Relaxed structures: Pm-3m RuAl(100) on C2/c ZnSiO3(110)

11 cells of RuAl(100) on 3 of ZnSiO3(110), with [012] along [1-10]; the film is strained by +4.5% and −0.1% in the plane and −1.6% along its normal. The learned potential PET-MAD placed the film on the substrate, for up to three pairs of terminations. DFT then relaxed up to 6 Å on each side of the interface, with the rest of the substrate held and the rest of the film rigid, and the same atoms of each slab alone.

The interface (44 Al, 108 O, 44 Ru, 36 Si and 36 Zn atoms), relaxed in r2SCAN+rVV10:
268
Lattice="-1.743 6.426 0 -14.108 -6.426 0 0 0 43.2" pbc="T T F"
O -13.772 -1.16 6.542
O -8.489 -1.16 6.542
O -3.205 -1.16 6.542
O -13.696 -3.987 7.045
O -10.155 2.439 7.045
O -4.872 2.439 7.045
Zn -14.425 0.516 7.185
Zn -9.142 0.516 7.185
Zn -3.858 0.516 7.185
Si -13.678 -2.409 7.516
Si -8.394 -2.409 7.516
Si -4.854 4.017 7.516
O -10.829 -0.076 7.965
O -5.545 -0.076 7.965
O -0.262 -0.076 7.965
Zn -11.559 1.724 8.215
Zn -6.276 1.724 8.215
Zn -0.992 1.724 8.215
O -15.05 -2.448 8.518
O -9.766 -2.448 8.518
O -12.396 -2.238 8.535
O -7.112 -2.238 8.535
O -6.226 3.978 8.518
O -3.572 4.188 8.535
O -13.316 1.088 8.748
O -8.033 1.088 8.748
O -2.749 1.088 8.748
Si -11.024 -1.416 8.828
Si -5.74 -1.416 8.828
Si -2.2 5.01 8.828
O -13.553 -4.409 10.247
O -10.013 2.017 10.247
O -4.729 2.017 10.247
Si -12.021 -5.027 10.269
Si -8.48 1.399 10.269
Si -3.196 1.399 10.269
O -11.133 -1.043 10.402
O -5.849 -1.043 10.402
O -2.309 5.383 10.402
O -10.892 -3.954 10.787
O -7.352 2.472 10.787
O -2.068 2.472 10.787
Zn -12.735 -1.601 11.239
Zn -7.452 -1.601 11.239
Zn -3.911 4.825 11.239
Si -14.662 -3.981 11.399
Si -9.379 -3.981 11.399
O -13.742 0.181 11.351
O -8.458 0.181 11.351
O -3.175 0.181 11.351
Si -5.838 2.445 11.399
O -14.292 -2.502 11.904
O -9.009 -2.502 11.904
O -5.468 3.924 11.904
Zn -15.374 -0.729 12.113
Zn -10.09 -0.729 12.113
Zn -4.807 -0.729 12.113
O -11.066 1.278 12.531
O -5.782 1.278 12.531
O -0.499 1.278 12.531
O -11.757 -1.395 13.03
O -6.473 -1.395 13.03
O -2.933 5.031 13.03
Zn -12.732 0.612 13.448
Zn -7.449 0.612 13.448
Zn -2.165 0.612 13.448
O -12.071 -4.041 13.657
O -8.53 2.385 13.657
O -3.247 2.385 13.657
O -14.399 -0.301 14.118
O -9.115 -0.301 14.118
O -3.831 -0.302 14.118
Si -11.762 -2.547 14.184
Si -6.479 -2.547 14.184
Si -2.938 3.879 14.184
Zn -13.631 -4.957 14.301
Zn -10.091 1.469 14.301
Zn -4.807 1.469 14.301
O -10.296 -2.528 14.899
O -6.755 3.898 14.899
O -1.471 3.898 14.899
O -11.65 0.829 15.22
O -6.367 0.829 15.22
O -1.083 0.829 15.22
O -12.937 -2.166 15.259
O -7.654 -2.166 15.259
Si -14.404 -1.451 15.276
Si -9.12 -1.451 15.276
Si -3.837 -1.451 15.276
O -4.113 4.26 15.259
O -11.683 -4.348 16.728
Si -11.959 1.363 16.711
Si -6.676 1.363 16.711
Si -1.392 1.363 16.711
O -8.142 2.078 16.728
O -2.859 2.078 16.728
O -14.713 -0.917 16.767
O -9.429 -0.917 16.767
O -4.146 -0.917 16.767
O -14.325 -3.986 17.088
O -9.041 -3.986 17.088
O -5.501 2.44 17.088
Zn -10.989 -1.556 17.686
Zn -5.706 -1.556 17.686
Zn -2.165 4.87 17.686
Si -12.858 -3.966 17.803
Si -9.318 2.46 17.803
Si -4.034 2.46 17.803
O -11.965 0.214 17.869
O -6.681 0.214 17.869
O -1.398 0.214 17.869
O -12.549 -2.473 18.33
O -7.266 -2.473 18.33
O -3.725 3.953 18.33
Zn -13.631 -0.7 18.539
Zn -8.347 -0.7 18.539
Zn -3.064 -0.7 18.539
O -12.864 -5.119 18.957
O -9.323 1.307 18.957
O -4.039 1.307 18.957
O -15.297 -1.366 19.456
O -10.014 -1.366 19.456
O -4.73 -1.366 19.456
Zn -10.989 0.641 19.874
Zn -5.706 0.641 19.874
Zn -0.422 0.641 19.874
O -10.312 -4.021 20.038
O -6.765 2.434 20.053
O -1.499 2.429 20.087
O -7.352 -0.273 20.549
Si -10.011 -2.533 20.597
O -12.609 -0.282 20.607
O -2.097 -0.247 20.56
Si -6.488 3.92 20.615
Si -1.195 3.923 20.625
Zn -11.854 -4.95 20.699
Zn -8.303 1.52 20.672
Zn -3.061 1.519 20.7
O -13.826 -2.505 21.308
O -8.538 -2.53 21.287
O -5.011 3.943 21.307
O -13.371 -5.676 21.635
O -9.718 0.755 21.646
O -4.648 0.957 21.628
O -11.194 -2.201 21.683
O -5.941 -2.15 21.677
Si -12.656 -1.459 21.741
Si -7.412 -1.424 21.704
O -2.378 4.321 21.691
Si -3.857 5.022 21.714
O -11.634 1.763 22.916
O -1.012 2.106 22.972
O -6.427 2.352 23.049
Si -13.69 -5.094 23.096
Si -10.094 1.217 23.135
Si -4.947 1.633 23.052
O -7.769 -0.945 23.204
O -2.466 -0.843 23.192
O -12.922 -1.002 23.276
O -3.677 2.612 23.384
O -12.468 -4.05 23.466
O -9.118 2.515 23.584
Si -10.95 -4.149 24.003
Si -2.182 2.511 24.017
Si -7.578 2.812 24.105
O -13.764 -6.156 24.35
O -10.064 0.145 24.342
O -5.098 0.593 24.291
Zn -3.997 -1.027 24.472
O -10.378 -2.723 24.572
O -5.644 -2.093 24.561
Zn -11.557 -1.112 24.707
Zn -6.989 -0.025 24.706
O -1.773 3.931 24.69
Zn -14.243 -1.286 24.835
Zn -8.469 -2.114 24.879
Zn -1.443 -0.622 24.887
O -2.177 1.267 25.047
O -12.59 1.325 25.299
O -7.406 1.819 25.396
Ru -9.664 -0.322 26.531
Ru -13.74 -5.547 26.597
Ru -6.432 -1.584 26.589
Ru -5.515 1.607 26.642
Ru -10.279 -3.631 26.685
Ru -12.78 -0.124 26.715
Ru -2.521 4.02 26.678
Ru -13.272 -3.025 26.793
Ru -3.18 1.223 26.765
Ru -4.923 4.607 26.759
Ru -8.95 2.235 26.918
Al -8.511 -2.225 27.985
Al -11.334 -1.754 28.037
Al -14.615 -1.194 28.048
Al -7.583 0.31 28.015
Al -1.542 -0.483 28.121
Al -6.836 3.428 28.136
Al -12.028 -4.705 28.243
Al -4.745 -0.235 28.166
Al -10.902 1.056 28.183
Al -1.091 2.316 28.172
Al -4.055 2.871 28.367
Ru -8.888 2.264 29.356
Ru -10.205 -3.527 29.542
Ru -13.292 -2.926 29.517
Ru -6.545 -1.334 29.547
Ru -13.909 -5.842 29.553
Ru -9.573 -0.601 29.551
Ru -12.649 -0.097 29.57
Ru -2.872 1.068 29.583
Ru -5.927 1.631 29.554
Ru -2.203 4.07 29.578
Ru -5.203 4.658 29.65
Al -12.063 -4.699 31.03
Al -8.388 -2.409 31.013
Al -11.412 -1.811 31.027
Al -14.472 -1.213 31.042
Al -7.746 0.499 31.012
Al -10.77 1.122 31.024
Al -0.999 2.3 31.033
Al -7.085 3.416 31.038
Al -1.607 -0.619 31.062
Al -4.742 -0.073 31.055
Al -4.046 2.847 31.068
Ru -13.917 -5.901 32.487
Ru -10.228 -3.565 32.487
Ru -13.268 -2.98 32.487
Ru -6.539 -1.228 32.487
Ru -9.579 -0.644 32.487
Ru -12.62 -0.059 32.487
Ru -2.849 1.109 32.487
Ru -5.89 1.693 32.487
Ru -8.93 2.277 32.487
Ru -2.201 4.03 32.487
Ru -5.241 4.614 32.487
Al -12.07 -4.732 33.904
Al -8.381 -2.396 33.904
Al -11.422 -1.812 33.904
Al -14.462 -1.227 33.904
Al -1.652 -0.643 33.904
Al -4.692 -0.059 33.904
Al -7.733 0.525 33.904
Al -10.773 1.109 33.904
Al -1.003 2.278 33.904
Al -4.043 2.862 33.904
Al -7.084 3.446 33.904
Ru -13.918 -5.902 35.468
Ru -10.229 -3.566 35.468
Ru -13.269 -2.981 35.468
Ru -6.539 -1.229 35.468
Ru -9.58 -0.644 35.468
Ru -12.62 -0.06 35.468
Ru -2.85 1.108 35.468
Ru -5.891 1.692 35.468
Ru -8.931 2.276 35.468
Ru -2.201 4.029 35.468
Ru -5.242 4.613 35.468
Al -12.072 -4.731 36.68
Al -8.383 -2.394 36.68
Al -11.424 -1.81 36.68
Al -14.464 -1.226 36.68
Al -1.654 -0.641 36.68
Al -4.694 -0.057 36.68
Al -7.734 0.527 36.68
Al -10.775 1.111 36.68
Al -1.005 2.279 36.68
Al -4.045 2.864 36.68
Al -7.086 3.448 36.68

The strained slab of Pm-3m RuAl(100) alone (44 Al and 44 Ru atoms), relaxed in r2SCAN+rVV10:
88
Lattice="-1.743 6.426 0 -14.108 -6.426 0 0 0 23.04" pbc="T T F"
Ru -12.893 -2.812 6.55
Ru -5.543 4.459 6.549
Ru -10.408 -3.31 6.584
Ru -6.282 -1.444 6.578
Ru -9.857 -0.809 6.557
Ru -12.355 -0.275 6.566
Ru -0.078 0.227 6.567
Ru -2.503 1.443 6.559
Ru -6.083 1.943 6.572
Ru -8.577 2.47 6.55
Ru -2.164 4.055 6.649
Al -12.077 -4.851 7.899
Al -4.612 0.087 7.894
Al -7.741 0.443 7.899
Al -10.705 1.223 7.898
Al -8.341 -2.379 8.011
Al -14.363 -1.242 8.002
Al -1.829 -0.684 7.98
Al -0.766 2.354 7.982
Al -4.069 2.899 8.002
Al -11.396 -1.791 8.244
Al -7.053 3.46 8.246
Ru -13.908 -5.941 9.364
Ru -10.195 -3.59 9.406
Ru -13.204 -2.992 9.445
Ru -6.5 -1.166 9.406
Ru -9.534 -0.606 9.401
Ru -12.584 -0.01 9.426
Ru -2.788 1.18 9.369
Ru -5.856 1.675 9.42
Ru -8.907 2.268 9.402
Ru -2.167 4.048 9.376
Ru -5.236 4.654 9.442
Al -12.06 -4.741 10.889
Al -8.347 -2.38 10.87
Al -11.373 -1.793 10.919
Al -14.436 -1.219 10.881
Al -1.621 -0.621 10.878
Al -4.636 -0.02 10.888
Al -7.709 0.54 10.893
Al -10.731 1.125 10.892
Al -0.966 2.287 10.879
Al -4.005 2.884 10.881
Al -7.067 3.458 10.918
Ru -13.882 -5.886 12.33
Ru -10.193 -3.549 12.33
Ru -13.233 -2.965 12.33
Ru -6.504 -1.212 12.33
Ru -9.544 -0.628 12.33
Ru -12.585 -0.044 12.33
Ru -2.815 1.125 12.33
Ru -5.855 1.709 12.33
Ru -8.896 2.293 12.33
Ru -2.166 4.046 12.33
Ru -5.206 4.63 12.33
Al -12.036 -4.717 13.747
Al -8.347 -2.38 13.747
Al -11.387 -1.796 13.747
Al -14.427 -1.212 13.747
Al -1.617 -0.627 13.747
Al -4.657 -0.043 13.747
Al -7.698 0.541 13.747
Al -10.738 1.125 13.747
Al -0.968 2.293 13.747
Al -4.009 2.878 13.747
Al -7.049 3.462 13.747
Ru -13.883 -5.886 15.312
Ru -10.194 -3.55 15.312
Ru -13.234 -2.966 15.312
Ru -6.505 -1.213 15.312
Ru -9.545 -0.629 15.312
Ru -12.585 -0.045 15.312
Ru -2.815 1.124 15.312
Ru -5.856 1.708 15.312
Ru -8.896 2.292 15.312
Ru -2.167 4.045 15.312
Ru -5.207 4.629 15.312
Al -12.037 -4.715 16.523
Al -8.348 -2.378 16.523
Al -11.389 -1.794 16.523
Al -14.429 -1.21 16.523
Al -1.619 -0.626 16.523
Al -4.659 -0.042 16.523
Al -7.7 0.543 16.523
Al -10.74 1.127 16.523
Al -0.97 2.295 16.523
Al -4.01 2.879 16.523
Al -7.051 3.464 16.523

The interface (44 Al, 108 O, 44 Ru, 36 Si and 36 Zn atoms), relaxed in r2SCAN+rVV10:
268
Lattice="-1.743 6.426 0 -14.108 -6.426 0 0 0 43.2" pbc="T T F"
O -13.772 -1.16 6.506
O -8.489 -1.16 6.506
O -3.205 -1.16 6.506
O -13.696 -3.987 7.01
O -10.155 2.439 7.01
O -4.872 2.439 7.01
Zn -14.425 0.516 7.149
Zn -9.142 0.516 7.149
Zn -3.858 0.516 7.149
Si -13.678 -2.409 7.48
Si -8.394 -2.409 7.48
Si -4.854 4.017 7.48
O -10.829 -0.076 7.929
O -5.545 -0.076 7.929
O -0.262 -0.076 7.929
Zn -11.559 1.724 8.179
Zn -6.276 1.724 8.179
Zn -0.992 1.724 8.179
O -15.05 -2.448 8.482
O -9.766 -2.448 8.482
O -12.396 -2.238 8.5
O -7.112 -2.238 8.5
O -6.226 3.978 8.482
O -3.572 4.188 8.5
O -13.316 1.088 8.713
O -8.033 1.088 8.713
O -2.749 1.088 8.713
Si -11.024 -1.416 8.792
Si -5.74 -1.416 8.792
Si -2.2 5.01 8.792
Si -12.021 -5.027 10.233
O -13.553 -4.409 10.211
Si -8.48 1.399 10.233
Si -3.196 1.399 10.233
O -10.013 2.017 10.211
O -4.729 2.017 10.211
O -11.133 -1.043 10.366
O -5.849 -1.043 10.366
O -2.309 5.383 10.366
O -10.892 -3.954 10.751
O -7.352 2.472 10.751
O -2.068 2.472 10.751
Zn -12.735 -1.601 11.204
Zn -7.452 -1.601 11.204
Zn -3.911 4.825 11.204
O -13.742 0.181 11.315
O -8.458 0.181 11.315
O -3.175 0.181 11.315
Si -14.662 -3.981 11.364
Si -9.379 -3.981 11.364
Si -5.838 2.445 11.364
O -14.292 -2.502 11.868
O -9.009 -2.502 11.868
O -5.468 3.924 11.868
Zn -15.374 -0.729 12.077
Zn -10.09 -0.729 12.077
Zn -4.807 -0.729 12.077
O -11.066 1.278 12.496
O -5.782 1.278 12.496
O -0.499 1.278 12.496
O -11.757 -1.395 12.994
O -6.473 -1.395 12.994
O -2.933 5.031 12.994
Zn -12.732 0.612 13.413
Zn -7.449 0.612 13.413
Zn -2.165 0.612 13.413
O -12.071 -4.041 13.621
O -8.53 2.385 13.621
O -3.247 2.385 13.621
Si -11.762 -2.547 14.149
Si -6.479 -2.547 14.149
O -14.399 -0.301 14.082
O -9.115 -0.301 14.082
O -3.831 -0.302 14.082
Si -2.938 3.879 14.149
Zn -13.631 -4.957 14.265
Zn -10.091 1.469 14.265
Zn -4.807 1.469 14.265
O -10.296 -2.528 14.864
O -6.755 3.898 14.864
O -1.471 3.898 14.864
O -12.937 -2.166 15.224
O -7.654 -2.166 15.224
Si -14.404 -1.451 15.24
Si -9.12 -1.451 15.24
Si -3.837 -1.451 15.24
O -11.65 0.829 15.184
O -6.367 0.829 15.184
O -1.083 0.829 15.184
O -4.113 4.26 15.224
O -11.683 -4.348 16.692
O -14.713 -0.917 16.731
O -9.429 -0.917 16.731
O -4.146 -0.917 16.731
Si -11.959 1.363 16.675
Si -6.676 1.363 16.675
Si -1.392 1.363 16.675
O -8.142 2.078 16.692
O -2.859 2.078 16.692
O -14.325 -3.986 17.052
O -9.041 -3.986 17.052
O -5.501 2.44 17.052
Zn -10.989 -1.556 17.651
Zn -5.706 -1.556 17.651
Zn -2.165 4.87 17.651
Si -12.858 -3.966 17.767
O -11.965 0.214 17.833
O -6.681 0.214 17.833
O -1.398 0.214 17.833
Si -9.318 2.46 17.767
Si -4.034 2.46 17.767
O -12.549 -2.473 18.294
O -7.266 -2.473 18.294
O -3.725 3.953 18.294
Zn -13.631 -0.7 18.503
Zn -8.347 -0.7 18.503
Zn -3.064 -0.7 18.503
O -12.864 -5.119 18.922
O -9.323 1.307 18.922
O -4.039 1.307 18.922
O -15.297 -1.366 19.42
O -10.014 -1.366 19.42
O -4.73 -1.366 19.42
Zn -10.989 0.641 19.838
Zn -5.706 0.641 19.838
Zn -0.422 0.641 19.838
O -10.257 -4.017 19.983
O -1.566 2.389 20.024
O -6.71 2.438 20.062
O -7.37 -0.265 20.412
O -12.647 -0.295 20.506
Si -10.033 -2.522 20.552
Zn -8.284 1.541 20.599
Si -6.454 3.939 20.602
Si -1.24 3.881 20.558
Zn -11.827 -4.909 20.66
O -2.037 -0.218 20.737
Zn -3.109 1.462 20.741
O -13.87 -2.59 21.214
O -4.99 3.973 21.306
O -8.62 -2.377 21.355
O -11.333 -2.284 21.507
O -9.832 0.977 21.511
O -5.937 -2.107 21.61
Si -12.751 -1.488 21.611
Si -7.381 -1.337 21.642
O -13.202 -5.723 21.699
O -4.683 0.86 21.743
O -2.361 4.252 21.691
Si -3.819 4.98 21.824
O -9.99 -4.36 22.9
Si -10.147 1.612 22.942
O -0.968 1.747 22.977
O -13.091 -1.022 23.135
O -7.566 -0.598 23.056
O -6.304 2.461 23.129
Si -13.552 -5.247 23.19
Si -4.944 1.568 23.171
O -9.055 2.792 23.284
O -3.571 2.444 23.428
O -4.071 5.298 23.406
O -12.57 -3.97 23.597
Si -11.002 -3.622 23.923
O -10.664 -2.076 23.981
Si -2.103 2.139 24.04
Si -7.607 2.813 24.042
O -10.126 0.547 24.139
Zn -9.018 -1.153 24.283
Zn -11.736 -0.426 24.358
O -15.259 0.143 24.503
O -5.061 0.638 24.557
O -5.608 -2.2 24.828
O -1.546 3.482 24.808
Zn -13.723 -1.859 24.937
Zn -3.72 -0.87 24.933
Zn -2.745 5.267 24.929
Zn -6.89 -0.314 25.01
O -2.23 0.9 25.049
O -7.708 1.599 25.084
O -10.816 -4.218 25.435
Al -14.927 0.078 26.495
Al -5.032 1.089 26.623
Al -5.715 -2.074 26.702
Al -1.429 3.322 26.678
Al -9.483 -4.258 26.794
Al -12.191 -3.693 26.782
Al -8.701 -1.377 26.765
Al -2.012 0.607 26.781
Al -8.104 1.581 26.8
Al -4.423 3.869 26.813
Al -11.646 -0.708 26.871
Ru -13.635 -1.846 27.628
Ru -3.865 -0.726 27.835
Ru -2.556 5.17 27.81
Ru -6.824 -0.186 27.926
Ru -14.214 -4.746 27.997
Ru -7.56 -3.134 28.076
Ru -9.917 0.439 28.09
Ru -3.215 2.223 28.093
Ru -6.22 2.735 28.084
Ru -10.529 -2.482 28.192
Ru -13.001 0.967 28.195
Al -5.682 -1.895 29.515
Al -14.884 -0.188 29.472
Al -1.985 0.419 29.512
Al -5.033 0.977 29.523
Al -1.328 3.415 29.483
Al -4.386 4.003 29.532
Al -12.455 -3.602 29.55
Al -8.65 -1.293 29.562
Al -11.764 -0.749 29.605
Al -8.046 1.571 29.567
Al -11.106 2.16 29.613
Ru -14.269 -4.814 30.987
Ru -7.509 -3.068 31.021
Ru -10.566 -2.487 31.044
Ru -13.631 -1.879 30.954
Ru -3.838 -0.726 30.973
Ru -6.854 -0.148 31.005
Ru -9.903 0.423 31.032
Ru -12.982 1.026 31.019
Ru -3.183 2.196 30.997
Ru -6.217 2.78 31.008
Ru -2.54 5.111 30.964
Al -9.37 -4.234 32.433
Al -12.41 -3.65 32.433
Al -5.681 -1.898 32.433
Al -8.721 -1.313 32.433
Al -11.761 -0.729 32.433
Al -14.802 -0.145 32.433
Al -1.991 0.439 32.433
Al -5.032 1.023 32.433
Al -8.072 1.607 32.433
Al -1.343 3.36 32.433
Al -4.383 3.944 32.433
Ru -14.252 -4.816 33.911
Ru -7.523 -3.064 33.911
Ru -10.563 -2.479 33.911
Ru -13.603 -1.895 33.911
Ru -3.833 -0.727 33.911
Ru -6.874 -0.143 33.911
Ru -9.914 0.442 33.911
Ru -12.955 1.026 33.911
Ru -3.185 2.194 33.911
Ru -6.225 2.778 33.911
Ru -2.536 5.115 33.911
Al -9.368 -4.233 35.363
Al -12.408 -3.649 35.363
Al -5.678 -1.896 35.363
Al -8.719 -1.312 35.363
Al -11.759 -0.728 35.363
Al -14.8 -0.144 35.363
Al -1.989 0.441 35.363
Al -5.03 1.025 35.363
Al -8.07 1.609 35.363
Al -1.341 3.362 35.363
Al -4.381 3.946 35.363
Ru -14.252 -4.816 36.705
Ru -7.522 -3.064 36.705
Ru -10.563 -2.48 36.705
Ru -13.603 -1.896 36.705
Ru -3.833 -0.727 36.705
Ru -6.873 -0.143 36.705
Ru -9.914 0.441 36.705
Ru -12.954 1.025 36.705
Ru -3.184 2.194 36.705
Ru -6.225 2.778 36.705
Ru -2.536 5.115 36.705

The strained slab of Pm-3m RuAl(100) alone (44 Al and 44 Ru atoms), relaxed in r2SCAN+rVV10:
88
Lattice="-1.743 6.426 0 -14.108 -6.426 0 0 0 23.04" pbc="T T F"
Al -9.388 -4.225 6.577
Al -12.428 -3.641 6.577
Al -5.699 -1.888 6.577
Al -8.739 -1.304 6.577
Al -11.78 -0.72 6.577
Al -14.82 -0.136 6.577
Al -2.01 0.448 6.577
Al -5.05 1.032 6.577
Al -8.091 1.617 6.577
Al -1.361 3.369 6.577
Al -4.402 3.953 6.577
Ru -14.273 -4.809 7.764
Ru -7.544 -3.057 7.764
Ru -10.584 -2.473 7.764
Ru -13.624 -1.889 7.764
Ru -3.854 -0.72 7.764
Ru -6.895 -0.136 7.764
Ru -9.935 0.448 7.764
Ru -12.976 1.032 7.764
Ru -3.206 2.201 7.764
Ru -6.246 2.785 7.764
Ru -2.557 5.122 7.764
Al -9.388 -4.225 9.326
Al -12.429 -3.641 9.326
Al -5.699 -1.888 9.326
Al -8.739 -1.304 9.326
Al -11.78 -0.72 9.326
Al -14.82 -0.136 9.326
Al -2.01 0.448 9.326
Al -5.05 1.032 9.326
Al -8.091 1.617 9.326
Al -1.361 3.369 9.326
Al -4.401 3.953 9.326
Ru -14.273 -4.809 10.774
Ru -7.543 -3.057 10.774
Ru -10.584 -2.473 10.774
Ru -13.624 -1.889 10.774
Ru -3.854 -0.72 10.774
Ru -6.895 -0.136 10.774
Ru -9.935 0.448 10.774
Ru -12.976 1.032 10.774
Ru -3.205 2.201 10.774
Ru -6.246 2.785 10.774
Ru -2.557 5.122 10.774
Al -9.388 -4.226 12.208
Al -12.429 -3.642 12.208
Al -5.699 -1.889 12.208
Al -8.74 -1.305 12.208
Al -11.78 -0.721 12.208
Al -14.821 -0.136 12.208
Al -2.01 0.448 12.208
Al -5.05 1.032 12.208
Al -8.091 1.616 12.208
Al -1.361 3.369 12.208
Al -4.402 3.953 12.208
Ru -14.271 -4.807 13.686
Ru -7.541 -3.055 13.686
Ru -10.582 -2.471 13.686
Ru -13.622 -1.887 13.686
Ru -3.852 -0.718 13.686
Ru -6.892 -0.134 13.686
Ru -9.933 0.45 13.686
Ru -12.973 1.034 13.686
Ru -3.203 2.203 13.686
Ru -6.244 2.787 13.686
Ru -2.554 5.124 13.686
Al -9.386 -4.224 15.138
Al -12.427 -3.64 15.138
Al -5.697 -1.887 15.138
Al -8.738 -1.303 15.138
Al -11.778 -0.719 15.138
Al -14.818 -0.135 15.138
Al -2.008 0.449 15.138
Al -5.048 1.034 15.138
Al -8.089 1.618 15.138
Al -1.359 3.37 15.138
Al -4.4 3.955 15.138
Ru -14.271 -4.808 16.479
Ru -7.541 -3.055 16.479
Ru -10.581 -2.471 16.479
Ru -13.622 -1.887 16.479
Ru -3.852 -0.718 16.479
Ru -6.892 -0.134 16.479
Ru -9.932 0.45 16.479
Ru -12.973 1.034 16.479
Ru -3.203 2.202 16.479
Ru -6.243 2.787 16.479
Ru -2.554 5.123 16.479
